Relaxed point defects in SmOF (R-3m)

Each is one defect in a periodic cell, named by the atoms that it adds and removes. Nearby atoms may have rearranged, and its site needn't be the most stable one. Unless it was free, the lattice is the bulk crystal's, which may come from another functional.

W in place of one Sm atom (F22O22Sm21W, charge -2, atomic moments summing to 2.8 μB), loosely relaxed in HSE06:
66
Lattice="7.7964 -6.7519 0 -7.7964 -2.2506 6.4669 -1.9491 -7.8772 -6.4669" pbc="T T T"
F 0.019 -9.024 -5.813
Sm -1.892 -10.15 -4.686
Sm 3.872 -13.486 -4.627
Sm 1.914 -10.096 -4.629
O -1.982 -7.855 -4.15
O 0.043 -11.349 -4.128
O 3.916 -11.219 -4.122
O 0.012 -13.523 -2.366
O -2.003 -10.233 -2.356
O 5.857 -10.095 -2.39
W -1.114 -8.361 -2.369
O 0.057 -6.651 -2.355
O -4.123 -6.636 -2.433
O 2.035 -10.165 -2.337
Sm 3.939 -11.307 -1.783
Sm -3.924 -11.234 -1.78
Sm 0.043 -11.239 -1.83
Sm -5.809 -7.879 -1.788
Sm 1.951 -7.91 -1.843
Sm 5.828 -7.87 -1.785
Sm -0.037 -4.492 -1.774
F -5.853 -12.386 -0.716
F -1.92 -12.4 -0.721
F 1.897 -12.362 -0.661
F -7.799 -9.021 -0.706
F 3.913 -8.976 -0.71
F 1.98 -5.638 -0.713
F -0.006 -2.24 -0.712
F -4.101 -9.108 -0.637
F -0.027 -8.999 -0.628
F -1.94 -5.391 -0.604
F -1.945 -14.639 0.71
F -3.865 -11.298 0.708
F -0.021 -11.234 0.725
F 1.926 -7.907 0.693
F 5.86 -7.882 0.712
F -5.876 -7.829 0.739
F -3.96 -4.49 0.742
F 0.063 -4.499 0.739
F 3.921 -4.503 0.71
F -1.941 -7.848 0.899
Sm -3.857 -8.971 1.735
Sm -1.958 -12.381 1.782
Sm -7.756 -9.037 1.776
Sm -0.031 -8.984 1.805
Sm 3.901 -9.02 1.774
Sm 1.967 -5.662 1.787
Sm -5.877 -5.623 1.796
Sm -1.949 -5.632 1.767
O -5.752 -10.096 2.314
O 3.878 -6.805 2.333
O -1.952 -3.38 2.349
O -1.948 -10.133 2.376
O 1.921 -10.125 2.369
O -7.808 -6.746 2.366
O -3.921 -6.718 2.378
O 0.015 -6.739 2.391
O -3.884 -8.988 4.087
O -0.009 -8.994 4.11
O -5.859 -5.617 4.113
O -1.949 -5.632 4.108
O -3.927 -2.283 4.065
Sm -3.902 -6.754 4.676
Sm 0.009 -6.733 4.69
Sm -5.852 -3.372 4.667
F -1.95 -7.875 5.735

W in place of one Sm atom (F22O22Sm21W, charge -3), relaxed in HSE06:
66
Lattice="7.7964 -6.7519 0 -7.7964 -2.2506 6.4669 -1.9491 -7.8772 -6.4669" pbc="T T T"
F 0.236 -9.182 -5.84
O -1.932 -7.874 -5.716
Sm 4.134 -13.649 -4.687
Sm -1.937 -9.874 -4.713
Sm -0.211 -6.878 -4.702
Sm 1.976 -10.162 -4.642
O 1.943 -7.881 -4.061
O 1.98 -14.603 -4.028
O 3.919 -11.328 -4.042
O -0.005 -11.235 -4.027
O 1.984 -10.163 -2.391
W -1.942 -7.877 -2.42
O 0.012 -13.485 -2.325
O 5.82 -10.083 -2.349
O -1.935 -9.842 -2.272
O -3.664 -6.899 -2.223
O -0.223 -6.907 -2.245
Sm 3.945 -11.302 -1.787
Sm -3.897 -11.197 -1.817
Sm 0.005 -11.193 -1.793
Sm -5.791 -7.905 -1.771
Sm 1.911 -7.924 -1.805
Sm 5.853 -7.838 -1.735
Sm -0.058 -4.546 -1.749
F -1.961 -12.195 -0.861
F -5.724 -12.381 -0.808
F 2.004 -12.38 -0.789
F 3.788 -9.078 -0.768
F -7.703 -8.97 -0.774
F 1.875 -5.686 -0.82
F -0.032 -2.34 -0.782
F -4.149 -9.184 -0.576
F 0.275 -9.167 -0.565
F -1.96 -5.341 -0.575
F -1.904 -14.315 0.602
F 5.595 -8.005 0.635
F 3.768 -4.452 0.679
F -0.021 -11.373 0.761
F -3.87 -11.336 0.824
F -5.842 -7.783 0.76
F 2.011 -7.807 0.786
F -3.967 -4.494 0.819
F 0.077 -4.544 0.769
F -1.964 -7.847 0.913
Sm -3.917 -8.984 1.804
Sm -0.039 -8.971 1.782
Sm 3.868 -9.002 1.83
Sm -1.918 -5.615 1.805
Sm -1.953 -12.383 1.866
Sm -5.888 -5.648 1.858
Sm 1.975 -5.592 1.856
O -1.952 -10.113 2.4
O 1.878 -10.13 2.396
O -3.918 -6.735 2.425
O 0.038 -6.742 2.405
O -1.944 -3.36 2.408
O -7.809 -6.781 2.473
O -3.907 -9.013 4.129
O -0.025 -8.979 4.089
O -5.859 -5.617 4.144
O -1.912 -5.634 4.1
O -3.953 -2.271 4.084
Sm 0.014 -6.762 4.724
Sm -3.895 -6.733 4.696
Sm -5.912 -3.354 4.728
F -2.018 -7.818 5.725
